Relaxed structures: Mo(110) on Sr-ended SrZrO3(101) (orthorhombic perovskite structure)

The metal film is strained to fit the substrate, and the learned potential PET-MAD placed it. DFT then relaxed the substrate's upper half and the film's two nearest planes, with the rest of the film rigid.

The substrate's slab alone (24 O, 8 Sr and 8 Zr atoms), relaxed in r2SCAN+rVV10:
40
Lattice="0 -8.1875 0 8.2028 0 0 0 0 26.5997" pbc="T T F"
O 4.224 -6.146 5.5
O 2.16 -3.95 5.731
O 8.1 -2.052 5.691
O 2.164 -0.163 5.724
Zr 4.196 -8.124 5.964
Zr 4.192 -4.167 5.963
Zr 0.12 -4.082 5.985
Zr 0.126 -0.016 5.985
O 4.343 -2.051 6.148
O 0.217 -6.143 6.198
O 6.255 -8.082 6.282
O 6.255 -4.208 6.287
Sr 2.253 -2.051 7.576
Sr 6.393 -2.047 7.815
O 3.889 -7.863 7.914
O 3.889 -4.418 7.914
O 0.383 -3.769 7.916
O 0.383 -0.325 7.916
Sr 6.082 -6.141 8.014
Sr 2.035 -6.141 8.07
O 7.948 -6.14 9.675
O 3.722 -2.046 9.722
O 6.225 -3.711 9.774
O 6.225 -0.382 9.774
Zr 4.165 -8.186 10.015
Zr 0.083 -4.069 10.03
Zr 4.166 -4.094 10.015
Zr 0.083 -0.024 10.031
O 2.116 -7.762 10.214
O 4.606 -6.14 10.169
O 2.116 -4.515 10.215
O 0.362 -2.046 10.442
Sr 2.435 -2.048 11.838
Sr 6.214 -2.046 11.777
Sr 6.317 -6.14 11.894
O 8.085 -7.814 12.032
Sr 1.788 -6.14 11.982
O 8.084 -4.464 12.033
O 4.311 -3.724 12.006
O 4.31 -0.369 12.006

The strained film alone (36 Mo atoms), relaxed in r2SCAN+rVV10:
36
Lattice="0 -8.1875 0 8.2028 0 0 0 0 26.5997" pbc="T T F"
Mo 0.732 -6.548 14.474
Mo 3.467 -6.548 14.474
Mo 6.201 -6.548 14.474
Mo 2.555 -3.819 14.474
Mo 5.289 -3.819 14.474
Mo 8.024 -3.819 14.474
Mo 1.644 -1.09 14.474
Mo 4.378 -1.09 14.474
Mo 7.112 -1.09 14.474
Mo 2.554 -7.913 16.518
Mo 5.289 -7.913 16.518
Mo 8.023 -7.913 16.518
Mo 1.643 -5.184 16.518
Mo 4.377 -5.184 16.518
Mo 7.111 -5.184 16.518
Mo 0.732 -2.454 16.518
Mo 3.466 -2.454 16.518
Mo 6.2 -2.454 16.518
Mo 0.733 -6.548 18.697
Mo 3.467 -6.548 18.697
Mo 6.202 -6.548 18.697
Mo 2.556 -3.818 18.697
Mo 5.29 -3.818 18.697
Mo 8.024 -3.818 18.697
Mo 1.644 -1.089 18.697
Mo 4.379 -1.089 18.697
Mo 7.113 -1.089 18.697
Mo 2.556 -7.912 20.92
Mo 5.29 -7.912 20.92
Mo 8.024 -7.912 20.92
Mo 1.644 -5.183 20.92
Mo 4.379 -5.183 20.92
Mo 7.113 -5.183 20.92
Mo 0.733 -2.454 20.92
Mo 3.467 -2.454 20.92
Mo 6.202 -2.454 20.92
